Relaxed crystal structures

Ta3W2B4C3 (P-6m2), relaxed in r2SCAN:
{"group": "P-6m2", "cell": {"a": 3.033, "c": 14.827}, "sites": [["Ta", "1a", 0, 0, 0], ["Ta", "2g", 0, 0, 0.2243], ["B", "2h", "1/3", "2/3", 0.1117], ["B", "2i", "2/3", "1/3", 0.1146], ["C", "2h", "1/3", "2/3", 0.3177], ["W", "2i", "2/3", "1/3", 0.4063], ["C", "1d", "1/3", "2/3", 0.5]]}

Ta9B4C7 (R-3m), relaxed in r2SCAN:
{"group": "R-3m", "cell": {"a": 3.132, "c": 74.228}, "sites": [["Ta", "3a", 0, 0, 0], ["Ta", "6c", 0, 0, 0.044], ["Ta", "6c", 0, 0, 0.2534], ["Ta", "6c", 0, 0, 0.4473], ["Ta", "6c", 0, 0, 0.1495], ["B", "6c", 0, 0, 0.3553], ["B", "6c", 0, 0, 0.3113], ["C", "6c", 0, 0, 0.3952], ["C", "6c", 0, 0, 0.0967], ["C", "6c", 0, 0, 0.2015], ["C", "3b", 0, 0, 0.5]]}

Ta2CoB5 (Cmcm), relaxed in r2SCAN:
{"group": "Cmcm", "cell": {"a": 3.22, "b": 28.449, "c": 3.072}, "sites": [["Ta", "4c", 0, 0.047, 0.25], ["Ta", "4c", 0, 0.8577, 0.25], ["Co", "4c", 0, 0.2222, 0.25], ["B", "4c", 0, 0.484, 0.25], ["B", "4c", 0, 0.4202, 0.25], ["B", "4c", 0, 0.6115, 0.25], ["B", "4c", 0, 0.6758, 0.25], ["B", "4c", 0, 0.2921, 0.25]]}

TaVCoB5 (Cmcm), relaxed in r2SCAN:
{"group": "Cmcm", "cell": {"a": 3.119, "b": 28.097, "c": 3.032}, "sites": [["Ta", "4c", 0, 0.0483, 0.25], ["V", "4c", 0, 0.8578, 0.25], ["Co", "4c", 0, 0.2219, 0.25], ["B", "4c", 0, 0.4836, 0.25], ["B", "4c", 0, 0.4178, 0.25], ["B", "4c", 0, 0.6132, 0.25], ["B", "4c", 0, 0.6747, 0.25], ["B", "4c", 0, 0.2929, 0.25]]}

TaVCoB5 (Amm2), relaxed in r2SCAN:
{"group": "Amm2", "cell": {"a": 3.028, "b": 3.136, "c": 28.044}, "sites": [["Ta", "2a", 0, 0, 0.0478], ["Ta", "2a", 0, 0, 0.8596], ["V", "2b", 0.5, 0, 0.9544], ["V", "2b", 0.5, 0, 0.1417], ["Co", "2a", 0, 0, 0.2214], ["Co", "2b", 0.5, 0, 0.7779], ["B", "2a", 0, 0, 0.4841], ["B", "2a", 0, 0, 0.423], ["B", "2a", 0, 0, 0.6125], ["B", "2a", 0, 0, 0.6741], ["B", "2a", 0, 0, 0.2923], ["B", "2b", 0.5, 0, 0.5155], ["B", "2b", 0.5, 0, 0.5812], ["B", "2b", 0.5, 0, 0.3917], ["B", "2b", 0.5, 0, 0.3259], ["B", "2b", 0.5, 0, 0.7066]]}

TaVCoB5 (R-3m), relaxed in r2SCAN:
{"group": "R-3m", "cell": {"a": 3.055, "c": 49.813}, "sites": [["V", "6c", 0, 0, 0.0295], ["Ta", "6c", 0, 0, 0.0933], ["Co", "6c", 0, 0, 0.1477], ["B", "6c", 0, 0, 0.3334], ["B", "6c", 0, 0, 0.3932], ["B", "6c", 0, 0, 0.2734], ["B", "6c", 0, 0, 0.46], ["B", "6c", 0, 0, 0.2056]]}
